Relaxed structures from a DFT study of these cases:
- diethylzinc adsorbed on a full inhibitor layer of (dimethylamino)trimethylsilane (bound by SiMe3(NMe2) + H* → SiC3H9* + C2H7N; 2.8 per nm²) on amorphous SiO2 with 4.1 OH per nm²
- the reaction O-H* + ZnEt2 → O-ZnEt* + C2H6 (ZnEt2 = diethylzinc) at a full inhibitor layer of (dimethylamino)trimethylsilane (bound by SiMe3(NMe2) + H* → SiC3H9* + C2H7N; 2.8 per nm²) on amorphous SiO2 with 4.1 OH per nm²
- the reaction O-[C3H9Si]* + ZnEt2 → O-ZnEt* + [C3H9Si]Et (ZnEt2 = diethylzinc) at a full inhibitor layer of (dimethylamino)trimethylsilane (bound by SiMe3(NMe2) + H* → SiC3H9* + C2H7N; 2.8 per nm²) on amorphous SiO2 with 4.1 OH per nm²
- diethylzinc adsorbed on a full inhibitor layer of (dimethylamino)trimethylsilane (bound by SiMe3(NMe2) + H* → SiC3H9* + C2H7N; 2.8 per nm²), less one molecule per cell, on amorphous SiO2 with 4.1 OH per nm²
- the reaction O-H* + ZnEt2 → O-ZnEt* + C2H6 (ZnEt2 = diethylzinc) at a full inhibitor layer of (dimethylamino)trimethylsilane (bound by SiMe3(NMe2) + H* → SiC3H9* + C2H7N; 2.8 per nm²), less one molecule per cell, on amorphous SiO2 with 4.1 OH per nm²
- the reaction O-[C3H9Si]* + ZnEt2 → O-ZnEt* + [C3H9Si]Et (ZnEt2 = diethylzinc) at a full inhibitor layer of (dimethylamino)trimethylsilane (bound by SiMe3(NMe2) + H* → SiC3H9* + C2H7N; 2.8 per nm²), less one molecule per cell, on amorphous SiO2 with 4.1 OH per nm²

They can include metastable forms and reference structures, such as a clean host or a free molecule. Learned potentials proposed many of the starting structures, and made any amorphous part.

A slab (C16H54O60Si33Zn), relaxed in r2SCAN+rVV10 with the first 34 atoms held:
164
Lattice="12.0481 0 0 -0.1842 12.0409 0 0 0 30" pbc="T T F"
H 6.495 8.504 6
H 1.397 2.37 6.221
H 5.891 4.253 6.189
H 11.44 11.547 6.235
O 0.269 11.591 6.618
O 0.771 2.226 6.933
O 8.161 3.645 7.092
H 10.633 4.226 7.212
Si 6.606 3.958 7.436
Si 6.571 8.685 7.449
Si 0.771 0.764 7.654
O 7.192 10.182 7.744
H 2.94 4.14 7.884
Si 9.444 3.98 8.027
O 5.941 2.668 8.148
O 7.549 7.546 8.092
O 5.076 8.57 8.086
O 2.237 0.405 8.21
O 6.488 5.182 8.481
O 9.145 0.083 8.704
O 11.695 0.874 8.784
O 9.067 5.368 8.81
O 3.884 10.753 8.875
O 9.703 2.679 8.951
Si 7.654 6.183 8.968
Si 7.948 10.878 9.001
Si 3.326 0.06 9.346
Si 10.2 1.178 9.301
Si 4.285 9.267 9.312
O 8.806 9.659 9.647
O 2.968 8.441 9.835
O 6.863 11.426 10.101
O 5.329 9.28 10.562
O 2.308 11.819 10.685
Si 3.015 4.3 9.325
O 3.046 5.896 9.446
O 4.472 1.159 9.662
Si 5.358 2.513 9.654
O 4.37 3.733 9.995
O 1.788 3.616 10.14
O 7.339 6.45 10.532
Si 2.865 7.017 10.563
O 6.562 2.637 10.734
O 10.343 1.101 10.912
O 1.411 6.761 11.244
Si 9.187 9.487 11.223
O 10.656 10.071 11.499
O 11.751 3.262 11.587
O 4.137 7.032 11.581
Si 1.323 3.323 11.666
O 9.021 7.974 11.747
Si 7.102 11.497 11.712
O 9.049 3.187 11.782
Si 10.457 2.362 11.929
Si 4.988 8.393 11.917
Si 7.589 2.471 11.969
Si 7.688 7.07 11.984
Si 1.997 0.306 12.121
O 7.915 0.891 12.067
O 8.165 10.368 12.098
O 2 1.938 12.2
O 0.296 11.885 12.369
O 6.419 7.955 12.518
O 1.755 4.577 12.632
Si 1.199 6.113 12.72
O 5.86 11.287 12.729
Si 11.359 10.693 12.812
O 4.008 9.253 12.868
O 7.991 5.948 13.088
O 2.741 11.619 13.229
O 11.745 6.054 13.336
O 6.991 2.904 13.404
O 0.179 9.446 13.375
O 10.674 1.909 13.467
O 1.92 7.235 13.664
Si 3.365 10.29 13.926
O 10.294 11.363 13.86
H 9.701 3.871 14.173
Si 1.116 8.513 14.312
Si 5.895 11.412 14.369
Si 10.139 0.793 14.526
Si 8.485 5.715 14.624
H 4.068 3.072 14.668
O 6.049 0.922 14.767
O 8.604 1.216 14.82
Si 7.213 2.061 14.794
O 9.035 4.184 14.793
O 2.268 9.514 14.836
H 1.715 0.873 14.924
H 4.71 4.704 14.898
Si 11.351 6.444 14.885
O 9.769 6.707 14.897
O 4.515 10.778 14.933
O 7.131 10.635 15.03
O 0.08 7.815 15.346
C 4.255 3.851 15.411
H 1.251 2.438 15.577
O 7.373 6.043 15.715
H 3.286 4.171 15.804
C 1.543 1.422 15.853
O 11.817 5.264 15.875
O 10.867 0.861 15.952
H 9.862 9.987 15.978
H 0.033 10.248 16.042
O 6.88 2.926 16.108
H 9.094 8.425 16.089
H 2.5 1.465 16.37
H 3.455 8.192 16.56
C 9.149 9.405 16.564
Si 7.525 10.282 16.606
H 5.951 8.363 16.661
Si 0.205 0.565 16.812
Si 5.385 3.259 16.763
H 2.165 7.021 16.768
H 3.84 6.509 16.89
C 0.325 10.776 16.947
H 4.612 0.887 17.041
C 3.149 7.319 17.134
H 1.381 10.568 17.128
H 10.253 3.063 17.307
C 6.15 9.231 17.299
H 8.781 0.344 17.383
Zn 7.705 6.494 17.43
H 5.218 9.799 17.355
H 7.029 0.456 17.519
H 9.308 4.511 17.493
Si 11.708 5.071 17.524
H 1.485 3.37 17.634
H 9.563 9.29 17.567
C 7.695 11.825 17.636
C 4.727 1.766 17.676
H 5.588 5.574 17.684
H 11.795 10.344 17.766
C 10.212 4.009 17.85
H 2.082 5.006 17.899
H 10.629 7.274 17.939
H 3.752 2.01 18.11
C 1.26 4.321 18.114
C 5.615 4.558 18.086
H 0.326 7.382 18.118
C 11.509 6.748 18.317
H 6.389 8.889 18.309
H 5.388 1.508 18.508
C 12.01 1.138 18.567
H 6.558 4.394 18.615
C 3.128 7.623 18.624
H 11.866 2.205 18.702
H 7.751 11.546 18.693
H 4.814 4.498 18.828
H 10.078 3.795 18.914
H 2.429 8.431 18.852
H 11.14 0.625 18.987
H 4.112 7.936 18.975
H 0.832 0.837 19.158
H 1.238 4.156 19.195
H 2.828 6.755 19.216
C 8.137 6.938 19.249
H 8.598 7.931 19.235
H 11.398 6.655 19.4
H 8.928 6.249 19.557
H 6.171 7.562 19.991
C 6.996 6.902 20.266
H 6.577 5.901 20.372
H 7.343 7.216 21.254

A slab (C14H48O60Si33Zn), relaxed in r2SCAN+rVV10 with the first 34 atoms held:
156
Lattice="12.0481 0 0 -0.1842 12.0409 0 0 0 30" pbc="T T F"
H 6.495 8.504 6
H 1.397 2.37 6.221
H 5.891 4.253 6.189
H 11.44 11.547 6.235
O 0.269 11.591 6.618
O 0.771 2.226 6.933
O 8.161 3.645 7.092
H 10.633 4.226 7.212
Si 6.606 3.958 7.436
Si 6.571 8.685 7.449
Si 0.771 0.764 7.654
O 7.192 10.182 7.744
H 2.94 4.14 7.884
Si 9.444 3.98 8.027
O 5.941 2.668 8.148
O 7.549 7.546 8.092
O 5.076 8.57 8.086
O 2.237 0.405 8.21
O 6.488 5.182 8.481
O 9.145 0.083 8.704
O 11.695 0.874 8.784
O 9.067 5.368 8.81
O 3.884 10.753 8.875
O 9.703 2.679 8.951
Si 7.654 6.183 8.968
Si 7.948 10.878 9.001
Si 3.326 0.06 9.346
Si 10.2 1.178 9.301
Si 4.285 9.267 9.312
O 8.806 9.659 9.647
O 2.968 8.441 9.835
O 6.863 11.426 10.101
O 5.329 9.28 10.562
O 2.308 11.819 10.685
Si 3.018 4.298 9.326
O 3.055 5.894 9.443
O 4.472 1.158 9.661
Si 5.359 2.511 9.654
O 4.372 3.731 9.997
O 1.791 3.616 10.142
O 7.331 6.453 10.527
Si 2.868 7.015 10.558
O 6.565 2.628 10.731
O 10.341 1.099 10.912
O 1.412 6.759 11.232
Si 9.179 9.486 11.228
O 10.644 10.068 11.522
O 11.754 3.254 11.59
O 4.134 7.034 11.584
Si 1.325 3.319 11.668
O 9.016 7.971 11.746
Si 7.097 11.5 11.712
O 9.05 3.187 11.773
Si 10.454 2.36 11.93
Si 4.989 8.392 11.919
Si 7.594 2.468 11.965
Si 7.684 7.065 11.98
Si 1.986 0.301 12.118
O 7.922 0.888 12.073
O 8.149 10.362 12.101
O 2.005 1.934 12.203
O 0.277 11.902 12.354
O 6.418 7.948 12.52
O 1.749 4.578 12.632
Si 1.192 6.114 12.707
O 5.845 11.306 12.719
Si 11.354 10.707 12.823
O 4.016 9.25 12.882
O 7.991 5.926 13.066
O 2.705 11.589 13.23
O 11.733 6.067 13.307
O 6.994 2.906 13.397
O 0.201 9.477 13.387
O 10.661 1.916 13.473
O 1.912 7.235 13.653
Si 3.356 10.28 13.938
O 10.296 11.375 13.882
H 9.753 3.87 14.242
Si 1.118 8.513 14.314
Si 5.879 11.424 14.36
Si 10.131 0.806 14.544
H 4.04 2.899 14.519
H 4.684 4.545 14.599
Si 8.483 5.707 14.603
H 1.642 0.853 14.848
O 6.05 0.93 14.772
O 8.597 1.23 14.846
Si 7.207 2.076 14.796
O 9.035 4.18 14.802
Si 11.338 6.453 14.856
O 9.757 6.714 14.868
O 2.288 9.48 14.866
O 4.496 10.808 14.932
O 7.103 10.619 15.012
C 4.213 3.749 15.183
O 0.07 7.815 15.333
H 3.238 4.113 15.516
H 1.29 2.42 15.556
O 7.361 6.044 15.678
C 1.547 1.385 15.795
O 11.797 5.265 15.839
O 10.861 0.891 15.97
H 9.785 10.022 16.048
O 6.836 2.967 16.085
H 9.091 8.421 16.074
H -0.017 10.249 16.051
H 2.531 1.369 16.263
H 5.911 8.238 16.441
Si 5.298 3.319 16.63
C 9.081 9.384 16.585
Si 7.421 10.194 16.587
Si 0.214 0.575 16.8
C 0.274 10.78 16.956
H 4.598 0.958 17.098
C 6.044 9.063 17.15
H 5.094 9.601 17.191
H 1.32 10.543 17.162
H 10.351 3.076 17.344
H 5.353 5.722 17.279
H 8.545 0.286 17.422
Zn 7.675 6.446 17.407
H 1.656 3.535 17.512
Si 11.767 5.117 17.495
H 6.789 0.286 17.582
H 9.393 4.511 17.59
H 9.464 9.253 17.599
C 4.669 1.891 17.659
H 2.141 5.217 17.73
C 7.497 11.706 17.672
C 5.388 4.765 17.808
H 11.716 10.377 17.769
C 10.32 4.016 17.897
H 10.65 7.307 17.912
C 1.39 4.471 18.004
H 3.682 2.129 18.064
H 0.349 7.445 18.054
H 6.236 8.657 18.147
C 11.546 6.797 18.274
H 6.294 4.701 18.419
C 0.062 1.202 18.547
H 5.334 1.729 18.512
H 4.544 4.745 18.503
H 0.077 2.282 18.658
H 7.587 11.406 18.72
H 11.182 0.829 18.99
H 10.24 3.792 18.964
H 0.891 0.792 19.132
H 1.455 4.317 19.084
C 8.092 6.897 19.229
H 8.435 7.936 19.216
H 11.456 6.707 19.36
H 8.957 6.301 19.53
H 6.047 7.244 19.945
C 6.963 6.729 20.246
H 6.701 5.681 20.393
H 7.252 7.128 21.223

A slab (C12H44O60Si33), relaxed in r2SCAN+rVV10 with the first 34 atoms held:
149
Lattice="12.0481 0 0 -0.1842 12.0409 0 0 0 27.5" pbc="T T F"
H 6.495 8.504 6
H 1.397 2.37 6.221
H 5.891 4.253 6.189
H 11.44 11.547 6.235
O 0.269 11.591 6.618
O 0.771 2.226 6.933
O 8.161 3.645 7.092
H 10.633 4.226 7.212
Si 6.606 3.958 7.436
Si 6.571 8.685 7.449
Si 0.771 0.764 7.654
O 7.192 10.182 7.743
H 2.94 4.14 7.884
Si 9.444 3.98 8.027
O 5.941 2.668 8.148
O 7.549 7.546 8.092
O 5.076 8.57 8.086
O 2.237 0.405 8.21
O 6.488 5.182 8.481
O 9.145 0.083 8.704
O 11.695 0.874 8.784
O 9.067 5.368 8.81
O 3.884 10.753 8.875
O 9.703 2.679 8.951
Si 7.654 6.183 8.968
Si 7.948 10.878 9
Si 3.326 0.06 9.347
Si 10.2 1.178 9.301
Si 4.285 9.267 9.312
O 8.806 9.659 9.647
O 2.968 8.441 9.835
O 6.863 11.426 10.101
O 5.329 9.28 10.562
O 2.308 11.819 10.685
Si 3.009 4.307 9.329
O 3.023 5.901 9.472
O 4.47 1.162 9.661
Si 5.356 2.516 9.655
O 4.369 3.739 9.991
O 1.785 3.624 10.148
O 7.355 6.453 10.532
Si 2.852 7.028 10.587
O 6.554 2.639 10.744
O 10.351 1.097 10.908
Si 9.2 9.504 11.215
O 1.407 6.777 11.297
O 10.671 10.096 11.443
O 11.759 3.264 11.608
O 4.131 7.045 11.599
Si 1.333 3.334 11.678
O 9.051 7.991 11.737
Si 7.104 11.501 11.712
O 9.057 3.185 11.752
Si 10.46 2.358 11.921
Si 5.004 8.394 11.926
Si 7.603 2.47 11.962
Si 7.732 7.072 11.976
Si 2.009 0.324 12.12
O 7.931 0.891 12.059
O 8.165 10.368 12.093
O 2.031 1.957 12.205
O 0.295 11.94 12.346
O 6.439 7.924 12.516
O 1.762 4.586 12.65
O 5.86 11.314 12.73
Si 1.203 6.119 12.775
Si 11.382 10.716 12.752
O 4.036 9.264 12.89
O 8.134 5.949 13.048
O 2.743 11.635 13.235
O 0.265 9.487 13.253
O 7.029 2.897 13.413
O 10.665 1.89 13.455
O 11.777 6.025 13.463
O 1.916 7.258 13.709
O 10.283 11.332 13.789
Si 3.378 10.312 13.936
H 10.033 3.76 14.198
Si 1.119 8.578 14.28
Si 5.909 11.402 14.377
Si 10.142 0.742 14.492
Si 8.657 5.58 14.539
H 4.081 2.954 14.677
O 9.266 4.079 14.68
O 6.072 0.911 14.8
O 8.614 1.171 14.828
Si 7.24 2.034 14.792
H 4.705 4.605 14.82
O 2.269 9.553 14.849
O 4.519 10.801 14.946
Si 11.405 6.522 14.997
O 9.804 6.643 15.001
O 7.133 10.577 14.982
H 1.712 1.333 15.204
O 0.012 7.993 15.302
C 4.263 3.773 15.377
O 7.43 5.644 15.579
H 9.511 8.912 15.604
H 1.038 2.839 15.838
H 3.292 4.101 15.754
O 10.906 0.758 15.883
H 7.279 4.767 15.967
C 1.406 1.849 16.121
O 6.912 2.959 16.084
O -0.005 5.55 16.12
H 6.408 7.764 16.053
H 2.933 6.46 16.202
C 9.258 9.493 16.488
Si 7.471 9.963 16.498
H 9.893 10.381 16.498
H 0.739 10.606 16.458
H 2.304 1.973 16.724
Si 5.393 3.269 16.766
C 6.321 8.539 16.816
H 5.285 8.887 16.84
H 2.296 7.956 16.888
Si 0.093 0.845 16.966
H 4.563 0.936 17.079
C 2.433 6.89 17.073
H 9.504 8.889 17.365
C 0.542 11.183 17.361
H 7.896 0.175 17.525
H 5.804 5.626 17.494
Si 0.838 6.018 17.499
C 4.795 1.789 17.718
H 6.543 8.072 17.779
C 7.18 11.293 17.771
H 1.894 3.809 17.93
H 3.124 6.797 17.916
H 1.484 11.247 17.912
H 6.118 11.523 17.868
C 5.631 4.664 17.977
H 11.584 8.062 17.976
H 11.882 10.621 17.973
H 3.896 2.055 18.281
H 10.892 2.528 18.287
H 5.55 1.483 18.446
C 11.381 1.575 18.499
C 1.263 4.504 18.485
C 11.78 7.127 18.504
H 4.727 4.752 18.586
H 6.465 4.465 18.655
H 10.821 6.646 18.715
H 7.533 10.954 18.749
H 0.379 3.966 18.82
H 10.613 0.885 18.859
H 0.054 1.722 19.305
H 1.817 4.82 19.374
H 0.199 7.374 19.461

A slab (C16H54O60Si33Zn), relaxed in r2SCAN+rVV10 with the first 34 atoms held:
164
Lattice="12.0481 0 0 -0.1842 12.0409 0 0 0 30" pbc="T T F"
H 6.495 8.504 6
H 1.397 2.37 6.221
H 5.891 4.253 6.189
H 11.44 11.547 6.236
O 0.269 11.591 6.618
O 0.771 2.226 6.933
O 8.161 3.645 7.092
H 10.633 4.226 7.212
Si 6.606 3.958 7.436
Si 6.571 8.685 7.449
Si 0.771 0.764 7.654
O 7.192 10.182 7.744
H 2.94 4.14 7.884
Si 9.444 3.98 8.027
O 5.941 2.668 8.148
O 7.549 7.546 8.092
O 5.076 8.57 8.086
O 2.237 0.405 8.21
O 6.488 5.182 8.481
O 9.145 0.083 8.704
O 11.695 0.874 8.784
O 9.067 5.368 8.81
O 3.884 10.753 8.875
O 9.703 2.679 8.951
Si 7.654 6.183 8.968
Si 7.948 10.878 9.001
Si 3.326 0.06 9.346
Si 10.2 1.178 9.301
Si 4.285 9.267 9.312
O 8.806 9.659 9.647
O 2.968 8.441 9.835
O 6.863 11.426 10.101
O 5.329 9.28 10.562
O 2.308 11.819 10.685
Si 3.008 4.315 9.33
O 3.008 5.907 9.489
O 4.468 1.167 9.662
Si 5.358 2.521 9.662
O 4.369 3.747 9.986
O 1.784 3.637 10.151
O 7.341 6.46 10.527
Si 2.837 7.036 10.602
O 6.537 2.652 10.775
O 10.346 1.093 10.904
Si 9.206 9.502 11.212
O 1.393 6.795 11.323
O 10.686 10.073 11.42
O 11.744 3.28 11.575
O 4.117 7.056 11.615
Si 1.315 3.347 11.674
O 9.041 7.989 11.742
Si 7.113 11.499 11.715
O 9.054 3.191 11.752
Si 10.457 2.362 11.904
Si 4.989 8.408 11.931
O 7.934 0.893 12.039
Si 7.601 2.469 11.986
Si 7.711 7.085 11.966
Si 2.01 0.342 12.113
O 8.187 10.376 12.094
O 2.02 1.973 12.2
O 0.293 11.955 12.302
O 6.425 7.93 12.521
O 1.713 4.596 12.666
Si 11.424 10.702 12.71
Si 1.17 6.132 12.8
O 5.887 11.296 12.75
O 4.019 9.285 12.884
O 8.094 5.935 13.03
O 0.35 9.487 13.16
O 2.73 11.659 13.241
O 10.69 1.893 13.429
O 7.095 2.872 13.466
O 11.74 6.061 13.499
O 1.903 7.249 13.745
O 10.354 11.292 13.785
Si 3.375 10.338 13.936
H 10.04 3.807 14.136
Si 1.129 8.603 14.262
Si 5.928 11.391 14.401
Si 10.224 0.715 14.463
Si 8.658 5.637 14.512
O 9.364 4.185 14.706
O 6.124 0.892 14.832
O 8.682 1.052 14.781
Si 7.328 1.976 14.846
O 2.271 9.571 14.856
O 4.517 10.814 14.944
Si 11.346 6.614 15.012
O 9.733 6.753 14.998
O 7.11 10.512 15.032
H 1.888 1.602 15.271
O -0.034 8.088 15.259
H 6.692 5.097 15.389
O 7.444 5.663 15.605
O 11.059 0.796 15.81
H 1.058 3.064 15.823
O 7.19 2.866 16.141
H 9.419 8.786 16.13
C 1.48 2.11 16.152
O 11.924 5.687 16.197
H 2.937 6.015 16.234
H 6.406 7.807 16.439
H 2.51 7.704 16.531
Si 7.376 10.084 16.626
H 9.813 10.453 16.553
H 1.15 10.895 16.61
H 2.323 2.318 16.815
C 9.159 9.611 16.793
Si 0.183 1.032 16.944
H 5.18 9.006 16.878
C 2.5 6.702 16.962
C 6.213 8.693 17.047
H 5.13 3.549 17.245
Zn 8.224 3.91 17.18
C 0.694 11.426 17.448
H 7.876 0.35 17.459
Si 0.804 6.17 17.523
H 5.999 11.92 17.617
C 7.027 11.561 17.711
H 3.169 6.729 17.827
H -0.078 8.471 17.805
H 9.375 9.301 17.819
H -0.09 10.792 17.869
H 3.774 4.421 17.972
H 10.116 5.211 18.042
H 10.893 2.751 18.116
C 4.799 4.083 18.139
H 6.309 8.404 18.097
H 1.359 3.839 18.223
H 8.183 6.819 18.152
H 1.466 11.555 18.211
H 5.42 4.979 18.25
H 4.043 0.977 18.39
C 11.337 1.791 18.389
C -0.046 7.566 18.412
C 9.172 4.91 18.503
H 10.527 1.119 18.686
C 0.967 4.739 18.696
H 10.978 7.305 18.687
H 7.195 11.305 18.761
H 7.037 2.006 18.917
C 8.401 6.142 18.98
H 0.017 4.491 19.171
C 3.798 1.468 19.336
H 2.749 1.773 19.291
H 11.976 1.953 19.259
H 9.427 4.256 19.342
H 0.496 7.798 19.333
H 7.445 5.876 19.439
H 1.665 5.035 19.484
Si 4.899 2.958 19.632
H 8.966 6.708 19.73
C 6.684 2.421 19.868
H 7.284 3.322 20.049
H 3.889 0.725 20.132
H 6.353 0.49 20.821
C 6.92 1.408 20.991
H 7.974 1.129 21.072
H 3.274 4.161 21.087
C 4.32 3.859 21.171
H 4.914 4.76 21.347
H 6.612 1.806 21.96
H 4.405 3.229 22.059

A slab (C11H40O60Si32Zn), relaxed in r2SCAN+rVV10 with the first 34 atoms held:
144
Lattice="12.0481 0 0 -0.1842 12.0409 0 0 0 30" pbc="T T F"
H 6.495 8.504 6
H 1.397 2.37 6.221
H 5.891 4.253 6.189
H 11.44 11.547 6.235
O 0.269 11.591 6.618
O 0.771 2.226 6.933
O 8.161 3.645 7.092
H 10.633 4.226 7.212
Si 6.606 3.958 7.436
Si 6.571 8.685 7.449
Si 0.771 0.764 7.654
O 7.192 10.182 7.744
H 2.94 4.14 7.884
Si 9.444 3.98 8.027
O 5.941 2.668 8.148
O 7.549 7.546 8.092
O 5.076 8.57 8.086
O 2.237 0.405 8.21
O 6.488 5.182 8.481
O 9.145 0.083 8.704
O 11.695 0.874 8.784
O 9.067 5.368 8.81
O 3.884 10.753 8.875
O 9.703 2.679 8.951
Si 7.654 6.183 8.968
Si 7.948 10.878 9.001
Si 3.326 0.06 9.346
Si 10.2 1.178 9.301
Si 4.285 9.267 9.312
O 8.806 9.659 9.647
O 2.968 8.441 9.835
O 6.863 11.426 10.101
O 5.329 9.28 10.562
O 2.308 11.819 10.685
Si 3.007 4.313 9.33
O 3.002 5.905 9.491
O 4.467 1.167 9.662
Si 5.357 2.521 9.662
O 4.371 3.749 9.984
O 1.787 3.628 10.151
O 7.338 6.462 10.525
Si 2.835 7.036 10.603
O 6.535 2.649 10.778
O 10.347 1.094 10.904
Si 9.208 9.504 11.211
O 1.392 6.794 11.326
O 10.689 10.072 11.424
O 11.745 3.282 11.573
O 4.118 7.054 11.612
O 9.05 3.194 11.744
Si 1.317 3.344 11.674
O 9.045 7.99 11.737
Si 7.112 11.5 11.715
Si 10.455 2.368 11.899
Si 4.993 8.405 11.93
O 7.934 0.893 12.046
Si 7.6 2.47 11.988
Si 7.716 7.086 11.96
Si 2.011 0.336 12.117
O 8.186 10.375 12.092
O 2.016 1.968 12.203
O 0.296 11.945 12.313
O 6.429 7.926 12.52
O 1.718 4.594 12.664
Si 11.414 10.702 12.721
Si 1.174 6.13 12.804
O 5.886 11.297 12.75
O 4.025 9.279 12.887
O 8.115 5.931 13.013
O 0.323 9.484 13.198
O 2.734 11.65 13.241
O 10.68 1.905 13.427
O 7.098 2.882 13.467
O 11.751 6.049 13.517
O 1.908 7.25 13.744
O 10.329 11.305 13.774
Si 3.382 10.332 13.941
H 10.036 3.784 14.142
Si 1.131 8.597 14.277
Si 5.931 11.399 14.401
Si 10.217 0.726 14.461
Si 8.67 5.639 14.498
O 9.373 4.189 14.71
O 6.123 0.901 14.827
O 8.685 1.082 14.808
Si 7.318 1.994 14.856
O 2.279 9.562 14.86
O 4.524 10.812 14.947
Si 11.35 6.597 15.03
O 9.737 6.756 14.998
O 7.125 10.535 15.028
H 1.832 1.738 15.243
H 6.692 5.091 15.32
O -0.01 8.059 15.289
O 7.433 5.661 15.565
O 11.087 0.791 15.787
H 1.008 3.16 15.895
H 9.54 9.003 15.958
O 7.157 2.891 16.144
C 1.448 2.195 16.161
H 2.894 5.637 16.244
O 11.898 5.655 16.218
H 2.666 7.378 16.425
H 6.573 7.806 16.391
Si 7.44 10.116 16.614
H 9.864 10.604 16.623
H 1.294 11 16.565
C 9.246 9.711 16.732
H 2.311 2.376 16.807
Si 0.191 1.055 16.93
C 2.554 6.418 16.93
H 5.311 8.918 16.943
C 6.368 8.657 17.043
Zn 8.175 3.97 17.161
C 0.785 11.477 17.405
H 7.831 0.391 17.489
Si 0.822 6.08 17.531
H 5.983 11.865 17.634
H 9.476 9.261 17.702
C 7.029 11.56 17.722
H 3.236 6.425 17.784
H 0.001 8.422 17.768
H 0.034 10.782 17.786
H 10.814 2.688 18.115
H 10.113 5.154 18.06
H 6.539 8.335 18.074
H 1.528 11.627 18.193
H 1.289 3.759 18.32
C 11.298 1.745 18.379
H 8.635 6.021 18.388
C 0.088 7.548 18.412
C 9.1 5.031 18.453
H 10.515 1.031 18.651
C 0.888 4.677 18.746
H 11.144 7.308 18.803
H 7.21 11.291 18.767
H 11.964 4.456 19.187
H 11.916 1.919 19.261
H 0.722 7.817 19.262
H 1.553 4.982 19.559
C 9.134 4.547 19.901
H 9.605 3.566 19.993
H 8.131 4.462 20.323
H 9.695 5.236 20.541

A slab (C13H46O60Si32Zn), relaxed in r2SCAN+rVV10 with the first 34 atoms held:
152
Lattice="12.0481 0 0 -0.1842 12.0409 0 0 0 27.5" pbc="T T F"
H 6.495 8.504 6
H 1.397 2.37 6.221
H 5.891 4.253 6.189
H 11.44 11.547 6.235
O 0.269 11.591 6.618
O 0.771 2.226 6.933
O 8.161 3.645 7.092
H 10.633 4.226 7.212
Si 6.606 3.958 7.436
Si 6.571 8.685 7.449
Si 0.771 0.764 7.654
O 7.192 10.182 7.743
H 2.94 4.14 7.884
Si 9.444 3.98 8.027
O 5.941 2.668 8.148
O 7.549 7.546 8.092
O 5.076 8.57 8.086
O 2.237 0.405 8.21
O 6.488 5.182 8.481
O 9.145 0.083 8.704
O 11.695 0.874 8.784
O 9.067 5.368 8.81
O 3.884 10.753 8.875
O 9.703 2.679 8.951
Si 7.654 6.183 8.968
Si 7.948 10.878 9
Si 3.326 0.06 9.347
Si 10.2 1.178 9.301
Si 4.285 9.267 9.312
O 8.806 9.659 9.647
O 2.968 8.441 9.835
O 6.863 11.426 10.101
O 5.329 9.28 10.562
O 2.308 11.819 10.685
Si 3.013 4.303 9.328
O 3.032 5.898 9.461
O 4.471 1.162 9.661
Si 5.357 2.516 9.658
O 4.374 3.742 9.989
O 1.795 3.616 10.148
O 7.284 6.457 10.513
Si 2.858 7.023 10.576
O 6.54 2.637 10.765
O 10.343 1.099 10.906
Si 9.214 9.478 11.211
O 1.415 6.786 11.278
O 10.694 10.013 11.498
O 11.738 3.281 11.557
O 4.138 7.041 11.588
O 9.044 3.185 11.738
Si 1.306 3.328 11.668
O 9.007 7.959 11.701
Si 7.116 11.473 11.72
Si 10.454 2.374 11.914
Si 7.666 7.082 11.939
Si 4.97 8.411 11.922
Si 7.606 2.459 11.966
Si 1.999 0.297 12.13
O 7.904 0.876 12.068
O 8.206 10.365 12.091
O 1.97 1.93 12.197
O 0.318 11.825 12.376
O 6.41 7.97 12.53
O 1.72 4.584 12.643
Si 1.191 6.129 12.751
Si 11.384 10.635 12.824
O 5.921 11.209 12.786
O 3.986 9.261 12.878
O 7.972 5.949 13.039
O 2.752 11.636 13.255
O 10.695 1.876 13.42
O 7.094 2.867 13.448
O 11.732 6.121 13.353
O 0.182 9.38 13.405
O 1.944 7.218 13.711
O 10.31 11.311 13.85
Si 3.356 10.297 13.956
Si 1.135 8.49 14.367
Si 5.938 11.317 14.434
Si 10.231 0.758 14.495
H 4.367 3.456 14.525
H 5.339 4.929 14.616
Si 8.335 6.162 14.612
O 9.692 7.056 14.692
O 6.107 0.844 14.807
O 8.687 1.137 14.84
Si 7.283 1.942 14.785
H 1.894 1.898 14.881
Si 11.22 6.569 14.851
H 6.618 7.559 14.851
O 2.26 9.526 14.879
H 0.734 3.227 15.047
O 4.523 10.741 14.959
C 4.703 4.254 15.193
O 7.123 10.516 15.153
O 8.731 4.793 15.368
O 7.103 6.898 15.358
O 0.117 7.779 15.419
H 3.82 4.814 15.51
C 1.344 2.509 15.6
H 8.064 4.159 15.715
O 11.07 0.865 15.845
O 11.33 5.349 15.917
H 10.479 4.876 15.983
O 7.058 2.909 16.067
H 2.076 3.083 16.171
H 9.432 8.831 16.152
H 2.007 5.593 16.263
H 10.01 10.46 16.51
H 1.467 11.45 16.597
Si 0.289 1.473 16.725
Si 5.602 3.562 16.665
H 4.362 1.408 16.817
H 4.079 6.872 16.821
C 9.298 9.688 16.811
Si 7.557 10.318 16.771
H 2.719 7.971 16.985
H 6.442 8.135 17.237
H 8.395 0.625 17.346
C 2.179 5.872 17.309
C 1.226 0.017 17.401
C 3.154 7.051 17.383
H 5.311 9.486 17.388
C 4.616 2.223 17.498
H 6.693 5.647 17.462
H 9.335 6.738 17.539
H 6.662 0.366 17.593
C 6.339 9.164 17.577
H 11.014 3.322 17.715
C 7.463 11.945 17.678
H 2.63 4.987 17.778
H 9.555 9.375 17.826
H 3.681 2.653 17.87
C 6.127 4.83 17.911
H 2.053 0.339 18.039
H 0.391 11.412 17.996
C 11.618 2.499 18.103
Zn 0.418 6.195 18.063
H 5.146 1.809 18.358
H 9.439 5.184 18.351
H 5.249 5.265 18.395
H 3.448 7.269 18.413
C 9.521 6.264 18.506
H 0.364 2.936 18.715
H 6.744 4.369 18.686
H 6.493 9.174 18.66
H 7.637 11.751 18.741
H 10.983 1.899 18.759
C 10.881 6.658 19.084
H 8.691 6.551 19.161
H 10.911 7.743 19.246
H 10.996 6.22 20.082
